Relaxed structures: amorphous Sc0.5Y0.5O1.09N0.27 on 4H-SiC

The learned potential PET-MAD made the insulator by melting and quenching. DFT then relaxed each cell, the stacks only partly.

A periodic stack with two interfaces, and hydrogen caps where the channel is cut (C120H24N14O54Sc21Si120Y21), relaxed in r2SCAN:
374
Lattice="9.2284 5.328 0 -9.2284 5.328 0 0 0 46.9823" pbc="T T T"
Si -1.481 8.019 0.009
Si -6.159 5.359 0.078
Si -1.53 2.656 0.298
Si -3.091 5.377 0.299
C 0.033 1.791 0.561
C 4.625 4.424 0.603
C -7.704 4.456 0.598
C -1.531 4.455 0.582
C 1.553 4.462 0.581
C 7.718 4.472 0.59
C 0.039 7.11 0.602
C 3.103 7.124 0.582
C 6.152 7.099 0.586
C 3.097 1.791 0.671
C -4.606 4.459 0.657
C -3.003 7.128 0.706
Si 0.01 1.768 2.518
Si 3.08 1.787 2.522
Si -4.62 4.44 2.55
Si 4.611 4.432 2.484
Si 1.549 4.452 2.477
Si 0.019 7.105 2.486
Si 3.077 7.105 2.474
Si 6.144 7.094 2.523
Si -1.527 9.771 2.481
Si 1.523 9.766 2.485
Si -1.531 4.447 2.561
Si -3.065 7.114 2.567
C -1.538 0.888 3.142
C 1.538 0.888 3.142
C -6.152 3.552 3.142
C -3.076 3.552 3.142
C 0 3.552 3.142
C 3.076 3.552 3.142
C 6.152 3.552 3.142
C -4.614 6.216 3.142
C -1.538 6.216 3.142
C 1.538 6.216 3.142
C 4.614 6.216 3.142
C 0 8.88 3.142
Si -1.538 0.888 5.036
Si 1.538 0.888 5.036
Si -6.152 3.552 5.036
Si -3.076 3.552 5.036
Si 0 3.552 5.036
Si 3.076 3.552 5.036
Si 6.152 3.552 5.036
Si -4.614 6.216 5.036
Si -1.538 6.216 5.036
Si 1.538 6.216 5.036
Si 4.614 6.216 5.036
Si 0 8.88 5.036
C -3.076 1.776 5.666
C 0 1.776 5.666
C 3.076 1.776 5.666
C -7.69 4.44 5.666
C -4.614 4.44 5.666
C -1.538 4.44 5.666
C 1.538 4.44 5.666
C 4.614 4.44 5.666
C 7.69 4.44 5.666
C -3.076 7.104 5.666
C 0 7.104 5.666
C 3.076 7.104 5.666
Si -3.076 1.776 7.554
Si 0 1.776 7.554
Si 3.076 1.776 7.554
Si -7.69 4.44 7.554
Si -4.614 4.44 7.554
Si -1.538 4.44 7.554
Si 1.538 4.44 7.554
Si 4.614 4.44 7.554
Si 7.69 4.44 7.554
Si -3.076 7.104 7.554
Si 0 7.104 7.554
Si 3.076 7.104 7.554
C 0 0 8.178
C -4.614 2.664 8.178
C -1.538 2.664 8.178
C 1.538 2.664 8.178
C 4.614 2.664 8.178
C -6.152 5.328 8.178
C -3.076 5.328 8.178
C 0 5.328 8.178
C 3.076 5.328 8.178
C 6.152 5.328 8.178
C -1.538 7.992 8.178
C 1.538 7.992 8.178
Si 0 0 10.071
Si -4.614 2.664 10.071
Si -1.538 2.664 10.071
Si 1.538 2.664 10.071
Si 4.614 2.664 10.071
Si -6.152 5.328 10.071
Si -3.076 5.328 10.071
Si 0 5.328 10.071
Si 3.076 5.328 10.071
Si 6.152 5.328 10.071
Si -1.538 7.992 10.071
Si 1.538 7.992 10.071
C -3.076 1.776 10.702
C 0 1.776 10.702
C 3.076 1.776 10.702
C -7.69 4.44 10.702
C -4.614 4.44 10.702
C -1.538 4.44 10.702
C 1.538 4.44 10.702
C 4.614 4.44 10.702
C 7.69 4.44 10.702
C -3.076 7.104 10.702
C 0 7.104 10.702
C 3.076 7.104 10.702
H -3.076 1.776 11.772
H 0 1.776 11.772
H 3.076 1.776 11.772
H -7.69 4.44 11.772
H -4.614 4.44 11.772
H -1.538 4.44 11.772
H 1.538 4.44 11.772
H 4.614 4.44 11.772
H 7.69 4.44 11.772
H -3.076 7.104 11.772
H 0 7.104 11.772
H 3.076 7.104 11.772
H -3.076 1.776 15.632
H 0 1.776 15.632
H 3.076 1.776 15.632
H -7.69 4.44 15.632
H -4.614 4.44 15.632
H -1.538 4.44 15.632
H 1.538 4.44 15.632
H 4.614 4.44 15.632
H 7.69 4.44 15.632
H -3.076 7.104 15.632
H 0 7.104 15.632
H 3.076 7.104 15.632
C -3.076 1.776 16.702
C 0 1.776 16.702
C 3.076 1.776 16.702
C -7.69 4.44 16.702
C -4.614 4.44 16.702
C -1.538 4.44 16.702
C 1.538 4.44 16.702
C 4.614 4.44 16.702
C 7.69 4.44 16.702
C -3.076 7.104 16.702
C 0 7.104 16.702
C 3.076 7.104 16.702
Si 0 0 17.333
Si -4.614 2.664 17.333
Si -1.538 2.664 17.333
Si 1.538 2.664 17.333
Si 4.614 2.664 17.333
Si -6.152 5.328 17.333
Si -3.076 5.328 17.333
Si 0 5.328 17.333
Si 3.076 5.328 17.333
Si 6.152 5.328 17.333
Si -1.538 7.992 17.333
Si 1.538 7.992 17.333
C 0 0 19.227
C -4.614 2.664 19.227
C -1.538 2.664 19.227
C 1.538 2.664 19.227
C 4.614 2.664 19.227
C -6.152 5.328 19.227
C -3.076 5.328 19.227
C 0 5.328 19.227
C 3.076 5.328 19.227
C 6.152 5.328 19.227
C -1.538 7.992 19.227
C 1.538 7.992 19.227
Si -3.076 1.776 19.85
Si 0 1.776 19.85
Si 3.076 1.776 19.85
Si -7.69 4.44 19.85
Si -4.614 4.44 19.85
Si -1.538 4.44 19.85
Si 1.538 4.44 19.85
Si 4.614 4.44 19.85
Si 7.69 4.44 19.85
Si -3.076 7.104 19.85
Si 0 7.104 19.85
Si 3.076 7.104 19.85
C -3.076 1.776 21.738
C 0 1.776 21.738
C 3.076 1.776 21.738
C -7.69 4.44 21.738
C -4.614 4.44 21.738
C -1.538 4.44 21.738
C 1.538 4.44 21.738
C 4.614 4.44 21.738
C 7.69 4.44 21.738
C -3.076 7.104 21.738
C 0 7.104 21.738
C 3.076 7.104 21.738
Si -1.538 0.888 22.369
Si 1.538 0.888 22.369
Si -6.152 3.552 22.369
Si -3.076 3.552 22.369
Si 0 3.552 22.369
Si 3.076 3.552 22.369
Si 6.152 3.552 22.369
Si -4.614 6.216 22.369
Si -1.538 6.216 22.369
Si 1.538 6.216 22.369
Si 4.614 6.216 22.369
Si 0 8.88 22.369
C -1.538 0.888 24.262
C 1.538 0.888 24.262
C -6.152 3.552 24.262
C -3.076 3.552 24.262
C 0 3.552 24.262
C 3.076 3.552 24.262
C 6.152 3.552 24.262
C -4.614 6.216 24.262
C -1.538 6.216 24.262
C 1.538 6.216 24.262
C 4.614 6.216 24.262
C 0 8.88 24.262
Si -0.001 1.774 24.879
Si 3.068 1.772 24.897
Si -4.618 4.438 24.907
Si -1.535 4.427 24.918
Si 1.528 4.439 24.886
Si 4.607 4.433 24.866
Si 7.688 4.444 24.895
Si -3.076 7.096 24.898
Si 0.003 7.106 24.904
Si 3.072 7.1 24.919
Si 6.145 7.103 24.892
Si 1.547 9.76 24.891
C -0.013 1.75 26.748
C 4.577 4.4 26.723
C 3.043 1.766 26.79
C -4.629 4.426 26.803
C -1.532 4.388 26.838
C 1.493 4.435 26.757
C 7.672 4.456 26.802
C -3.082 7.079 26.803
C -0.01 7.113 26.802
C 3.061 7.073 26.836
C 6.113 7.085 26.777
C 1.555 9.742 26.767
Si -9.182 5.315 27.344
Si -1.557 2.562 27.422
Si 1.482 2.673 27.395
Si 4.585 2.65 27.354
Si 3.041 5.248 27.39
Si -0.007 5.341 27.434
Si 6.055 5.304 27.382
Si -1.549 8.006 27.38
Si 4.599 7.981 27.426
Si -6.168 5.316 27.464
Si -3.077 5.27 27.454
Si 1.53 7.997 27.498
O 1.423 2.701 29.024
O 3.008 5.086 29.002
O -9.048 5.303 28.989
O 5.885 5.271 28.996
O -4.656 7.927 29.015
O -1.556 2.32 29.064
O -4.667 2.705 29.101
O -0.041 5.464 29.089
O -1.588 8.064 29.053
N -3.052 5.217 29.177
N -6.189 5.355 29.208
N 1.518 8.054 29.23
Sc 2.893 1.904 30.01
Sc -3.115 7.038 29.983
Y 7.62 5.42 30.09
Y 3.134 6.723 30.196
Y -1.214 4.054 30.324
Sc -4.599 4.382 30.279
Sc -0.061 7.274 30.316
Sc -7.729 4.505 30.395
O -1.495 6.161 31.41
O -0.52 9.088 31.374
N -4.513 6.524 31.511
O 1.669 1.076 31.607
O -3.102 3.782 31.815
O -6.157 3.972 31.842
O 1.35 6.783 31.813
O 4.272 6.285 32.084
O 7.552 6.263 32.068
O -0.101 3.667 32.26
Sc -3.255 1.991 32.765
Sc -3.007 5.718 32.75
Sc -5.967 5.957 32.788
Y 0.078 1.635 33.142
Sc 3.856 4.472 33.113
Y 0.107 5.556 33.176
Y 2.774 7.641 33.449
Y -1.461 9.159 33.453
O 3.126 2.599 33.881
N 5.518 4.425 34.144
O 2.298 5.437 34.064
O 0.348 10.249 34.125
O -4.46 5.436 34.156
N -1.859 6.894 34.199
O 4.784 7.689 34.333
O -1.89 1.655 34.566
O -0.315 4.469 35.202
Y -4.568 7.467 35.358
Sc 5.68 6.033 35.48
O 2.457 8.584 35.457
Sc -4.76 4.067 35.673
Y 1.845 4.085 35.821
Sc -7.842 5.104 35.9
Sc -1.095 2.75 36.01
Sc -1.742 5.735 35.976
N 0.816 1.984 36.273
N -5.803 5.679 36.503
N -2.802 3.897 36.67
O 6.47 4.721 36.914
O 4.252 6.682 36.936
O 3.663 3.339 37.01
O 1.478 5.549 37.363
O 0.608 9.362 37.45
N -1.284 6.814 37.619
Y 2.166 7.64 37.558
Sc -1.327 8.869 37.772
Y 2.452 1.75 38.019
Y 4.698 5.063 38.25
Sc -0.109 5.467 38.651
Y -3.402 3.36 38.77
O 5.993 6.653 39.336
O 3.442 8.337 39.424
O 1.289 3.124 39.468
O -1.499 4.155 39.652
O 0.883 6.838 39.732
O -1.88 9.217 39.721
O -5.886 6.423 39.984
O 3.714 4.887 40.241
Sc -0.205 2.904 40.713
Sc 6.753 5.534 40.774
Y -6.254 4.571 41.022
Y 2.711 6.661 40.981
Y -0.467 8.077 40.958
Y 2.949 2.955 41.106
O -0.841 1.11 41.265
O 0.937 9.516 41.614
N 1.039 2.803 42.36
O 3.674 8.053 42.464
O 6.025 5.286 42.576
O 1.283 6.301 42.681
O -1.46 7.704 42.763
Y 0.482 0.689 43.016
O -6.412 5.593 42.956
O 3.85 3.358 43.071
Y 1.515 4.409 43.899
Y -3.063 8.762 43.914
Y 4.68 6.364 43.955
Sc -6.123 3.762 44.211
Sc -0.037 7.121 44.168
Sc -5.915 7.123 44.299
O 0.019 0.155 45.178
N -4.588 2.841 45.204
N -0.061 5.351 45.165
O 1.737 2.645 45.334
O 6.08 5.284 45.316
O 3.143 5.365 45.264
N -4.31 7.602 45.348
O 1.557 8.093 45.252
O -1.443 8.056 45.378
O -6.133 5.352 45.452
Si 0.009 0.015 46.793
Si 0.03 5.357 46.838
Si -4.6 2.711 46.875
Si 3.11 5.341 46.908
Si 6.157 5.29 46.94
Si 1.565 8.014 46.921
Si 1.606 2.692 46.965
Si -4.549 7.937 46.957

A periodic stack with two interfaces, and hydrogen caps where the channel is cut (C120H24N14O54Sc21Si120Y21), relaxed in r2SCAN:
374
Lattice="9.2284 5.328 0 -9.2284 5.328 0 0 0 47.1593" pbc="T T T"
Si 1.528 2.654 0.042
Si -6.141 5.252 0
Si -4.614 7.968 0.014
Si -1.506 7.996 0.05
Si 4.612 7.964 0.011
Si 1.555 7.966 0.05
C -0.01 1.762 0.59
C -4.592 4.413 0.621
C -1.532 4.431 0.594
C 1.54 4.428 0.62
C 4.601 4.417 0.612
C 7.697 4.445 0.607
C -6.161 7.066 0.606
C -3.06 7.109 0.632
C 0.014 7.084 0.637
C 3.088 7.069 0.619
C 6.155 7.085 0.593
C 1.528 9.748 0.617
Si -3.074 1.774 2.501
Si -0.005 1.769 2.498
Si -4.608 4.434 2.508
Si -1.537 4.437 2.496
Si 1.539 4.439 2.51
Si 4.611 4.436 2.504
Si 7.694 4.444 2.498
Si -6.155 7.096 2.508
Si -3.072 7.105 2.515
Si 0.002 7.098 2.522
Si 3.08 7.096 2.514
Si 1.532 9.767 2.504
C -1.538 0.888 3.142
C 1.538 0.888 3.142
C -6.152 3.552 3.142
C -3.076 3.552 3.142
C 0 3.552 3.142
C 3.076 3.552 3.142
C 6.152 3.552 3.142
C -4.614 6.216 3.142
C -1.538 6.216 3.142
C 1.538 6.216 3.142
C 4.614 6.216 3.142
C 0 8.88 3.142
Si -1.538 0.888 5.036
Si 1.538 0.888 5.036
Si -6.152 3.552 5.036
Si -3.076 3.552 5.036
Si 0 3.552 5.036
Si 3.076 3.552 5.036
Si 6.152 3.552 5.036
Si -4.614 6.216 5.036
Si -1.538 6.216 5.036
Si 1.538 6.216 5.036
Si 4.614 6.216 5.036
Si 0 8.88 5.036
C -3.076 1.776 5.666
C 0 1.776 5.666
C 3.076 1.776 5.666
C -7.69 4.44 5.666
C -4.614 4.44 5.666
C -1.538 4.44 5.666
C 1.538 4.44 5.666
C 4.614 4.44 5.666
C 7.69 4.44 5.666
C -3.076 7.104 5.666
C 0 7.104 5.666
C 3.076 7.104 5.666
Si -3.076 1.776 7.554
Si 0 1.776 7.554
Si 3.076 1.776 7.554
Si -7.69 4.44 7.554
Si -4.614 4.44 7.554
Si -1.538 4.44 7.554
Si 1.538 4.44 7.554
Si 4.614 4.44 7.554
Si 7.69 4.44 7.554
Si -3.076 7.104 7.554
Si 0 7.104 7.554
Si 3.076 7.104 7.554
C 0 0 8.178
C -4.614 2.664 8.178
C -1.538 2.664 8.178
C 1.538 2.664 8.178
C 4.614 2.664 8.178
C -6.152 5.328 8.178
C -3.076 5.328 8.178
C 0 5.328 8.178
C 3.076 5.328 8.178
C 6.152 5.328 8.178
C -1.538 7.992 8.178
C 1.538 7.992 8.178
Si 0 0 10.071
Si -4.614 2.664 10.071
Si -1.538 2.664 10.071
Si 1.538 2.664 10.071
Si 4.614 2.664 10.071
Si -6.152 5.328 10.071
Si -3.076 5.328 10.071
Si 0 5.328 10.071
Si 3.076 5.328 10.071
Si 6.152 5.328 10.071
Si -1.538 7.992 10.071
Si 1.538 7.992 10.071
C -3.076 1.776 10.702
C 0 1.776 10.702
C 3.076 1.776 10.702
C -7.69 4.44 10.702
C -4.614 4.44 10.702
C -1.538 4.44 10.702
C 1.538 4.44 10.702
C 4.614 4.44 10.702
C 7.69 4.44 10.702
C -3.076 7.104 10.702
C 0 7.104 10.702
C 3.076 7.104 10.702
H -3.076 1.776 11.772
H 0 1.776 11.772
H 3.076 1.776 11.772
H -7.69 4.44 11.772
H -4.614 4.44 11.772
H -1.538 4.44 11.772
H 1.538 4.44 11.772
H 4.614 4.44 11.772
H 7.69 4.44 11.772
H -3.076 7.104 11.772
H 0 7.104 11.772
H 3.076 7.104 11.772
H -3.076 1.776 15.632
H 0 1.776 15.632
H 3.076 1.776 15.632
H -7.69 4.44 15.632
H -4.614 4.44 15.632
H -1.538 4.44 15.632
H 1.538 4.44 15.632
H 4.614 4.44 15.632
H 7.69 4.44 15.632
H -3.076 7.104 15.632
H 0 7.104 15.632
H 3.076 7.104 15.632
C -3.076 1.776 16.702
C 0 1.776 16.702
C 3.076 1.776 16.702
C -7.69 4.44 16.702
C -4.614 4.44 16.702
C -1.538 4.44 16.702
C 1.538 4.44 16.702
C 4.614 4.44 16.702
C 7.69 4.44 16.702
C -3.076 7.104 16.702
C 0 7.104 16.702
C 3.076 7.104 16.702
Si 0 0 17.333
Si -4.614 2.664 17.333
Si -1.538 2.664 17.333
Si 1.538 2.664 17.333
Si 4.614 2.664 17.333
Si -6.152 5.328 17.333
Si -3.076 5.328 17.333
Si 0 5.328 17.333
Si 3.076 5.328 17.333
Si 6.152 5.328 17.333
Si -1.538 7.992 17.333
Si 1.538 7.992 17.333
C 0 0 19.227
C -4.614 2.664 19.227
C -1.538 2.664 19.227
C 1.538 2.664 19.227
C 4.614 2.664 19.227
C -6.152 5.328 19.227
C -3.076 5.328 19.227
C 0 5.328 19.227
C 3.076 5.328 19.227
C 6.152 5.328 19.227
C -1.538 7.992 19.227
C 1.538 7.992 19.227
Si -3.076 1.776 19.85
Si 0 1.776 19.85
Si 3.076 1.776 19.85
Si -7.69 4.44 19.85
Si -4.614 4.44 19.85
Si -1.538 4.44 19.85
Si 1.538 4.44 19.85
Si 4.614 4.44 19.85
Si 7.69 4.44 19.85
Si -3.076 7.104 19.85
Si 0 7.104 19.85
Si 3.076 7.104 19.85
C -3.076 1.776 21.738
C 0 1.776 21.738
C 3.076 1.776 21.738
C -7.69 4.44 21.738
C -4.614 4.44 21.738
C -1.538 4.44 21.738
C 1.538 4.44 21.738
C 4.614 4.44 21.738
C 7.69 4.44 21.738
C -3.076 7.104 21.738
C 0 7.104 21.738
C 3.076 7.104 21.738
Si -1.538 0.888 22.368
Si 1.538 0.888 22.368
Si -6.152 3.552 22.368
Si -3.076 3.552 22.368
Si 0 3.552 22.368
Si 3.076 3.552 22.368
Si 6.152 3.552 22.368
Si -4.614 6.216 22.368
Si -1.538 6.216 22.368
Si 1.538 6.216 22.368
Si 4.614 6.216 22.368
Si 0 8.88 22.368
C -1.538 0.888 24.262
C 1.538 0.888 24.262
C -6.152 3.552 24.262
C -3.076 3.552 24.262
C 0 3.552 24.262
C 3.076 3.552 24.262
C 6.152 3.552 24.262
C -4.614 6.216 24.262
C -1.538 6.216 24.262
C 1.538 6.216 24.262
C 4.614 6.216 24.262
C 0 8.88 24.262
Si -3.079 1.782 24.872
Si -0.001 1.783 24.876
Si 3.074 1.775 24.875
Si -7.685 4.441 24.9
Si -4.614 4.437 24.903
Si -1.543 4.44 24.886
Si 1.546 4.441 24.886
Si 4.611 4.444 24.872
Si -3.076 7.107 24.916
Si -0.006 7.105 24.946
Si 3.076 7.109 24.917
Si -1.536 9.759 24.899
C -3.083 1.796 26.737
C 3.07 1.786 26.747
C 4.611 4.465 26.748
C -0.009 1.808 26.76
C -4.609 4.444 26.805
C -1.551 4.443 26.767
C 1.565 4.44 26.773
C 7.69 4.442 26.809
C -7.677 4.467 26.79
C -3.099 7.123 26.844
C 3.08 7.126 26.833
C -0.014 7.1 26.9
Si 0.007 0.038 27.346
Si 6.143 5.364 27.318
Si -4.592 2.673 27.449
Si -1.564 2.673 27.38
Si 1.544 2.663 27.365
Si 4.565 2.706 27.371
Si -3.076 5.327 27.418
Si 0.007 5.255 27.411
Si 3.089 5.347 27.41
Si -6.124 5.363 27.421
Si 1.554 8.034 27.513
Si -1.582 8.01 27.567
O 0.005 0.154 28.997
O -1.612 2.669 29.026
O 1.557 2.651 29.032
O 4.374 2.803 29.01
O 0.047 5.033 29.028
O 6.113 5.444 28.966
O -4.433 2.612 29.097
O -3.076 5.306 29.076
O 3.193 5.298 29.082
O -6.092 5.455 29.061
N 1.555 8.16 29.22
N -1.71 8.058 29.345
Sc -7.547 4.624 30.053
Sc 7.575 4.692 30.127
Y 0.076 6.837 30.054
Sc 2.868 3.605 30.24
Sc -0.058 2.294 30.318
Sc 4.725 6.203 30.256
Sc -2.968 3.717 30.436
Y -3.609 7.022 30.383
O -1.395 3.146 31.536
N -0.035 0.417 31.567
O -3.922 2.3 31.64
N 6.174 4.897 31.647
O 3.916 2.525 31.733
O 1.343 3.318 31.692
O 3.134 5.523 31.84
O -3.382 5.413 31.892
O -6.834 4.322 32.043
O 0.379 6.82 32.202
Y -1.986 1.433 32.683
Sc 1.363 5.105 32.732
Y -7.095 6.527 32.664
Y 4.649 4.286 33.048
Y 3.624 7.957 32.968
Y 0.336 9.073 33.046
Y -3.532 5.777 34.008
O -8.177 5.424 34.297
O 4.586 6.279 34.379
O -5.762 6.254 34.451
N 1.83 7.868 34.536
O -4.505 3.79 34.604
O 2.033 4.424 34.613
O -3.956 8.227 34.703
N -1.591 2.073 34.844
O -1.338 5.735 34.845
O -1.111 9.223 34.875
Sc -6.686 4.456 35.38
Sc -3.583 2.189 35.603
Sc -0.396 7.351 35.597
Sc -0.311 0.493 35.723
Sc 2.65 6.302 35.663
Y -0.409 3.781 35.794
Y 3.199 2.649 35.878
Sc 6.377 3.809 36.144
O 0.91 2.002 36.554
O 0.813 6.376 36.888
N 1.206 9.761 36.977
O 6.864 5.928 37.067
N 3.858 7.193 37.116
O -1.947 7.59 37.064
N 4.635 4.007 37.321
O -5.682 6.497 37.46
N -1.357 3.861 37.785
Sc 5.087 5.899 38.108
Sc -7.469 5.935 38.227
Y 1.849 8.041 38.309
Y -1.075 6.034 38.431
Sc -1.357 2.052 38.594
Y -4.306 7.606 38.689
O 0.442 1.599 39.533
O -6.936 4.41 39.702
O 6.128 6.876 39.651
O 0.343 7.135 39.718
O -2.613 6.7 39.923
N 3.653 2.478 40.494
Sc 1.76 1.935 41.093
Sc 5.583 7.427 41.538
Y -3.969 6.025 41.561
Y -0.733 7.534 41.621
Sc -6.684 4.014 41.668
N -4.649 3.839 42.134
Y 3.87 3.903 42.224
O -6.989 5.82 42.378
O 4.401 6.043 42.431
O 1.78 3.318 42.644
O -2.062 6.186 42.713
O 1.353 7.982 42.723
O -2.094 2.356 42.784
O -1.282 9.201 42.931
O -4.482 7.472 43.077
Y 7.452 5.831 44.096
Y -3.348 3.735 44.217
Y 3.053 6.961 44.222
Y 0.114 3.67 44.255
Y -6.302 6.81 44.376
Sc 0.169 8.82 44.447
Sc -2.902 7.179 44.48
N -0.007 10.619 45.304
O -1.558 2.672 45.43
N -3.03 5.437 45.41
O 1.494 2.675 45.527
O -6.109 5.136 45.532
O 0.069 5.288 45.487
O 3.028 5.302 45.458
O 6.07 5.288 45.506
O -4.622 7.865 45.538
O 4.574 7.916 45.484
O -1.392 8.009 45.544
O 1.584 7.911 45.555
Si 0.008 10.648 47.038
Si -1.543 2.656 47.133
Si -3.066 5.342 47.112
Si 0.01 5.322 47.132
Si 3.072 5.285 47.104
Si 6.132 5.292 47.132
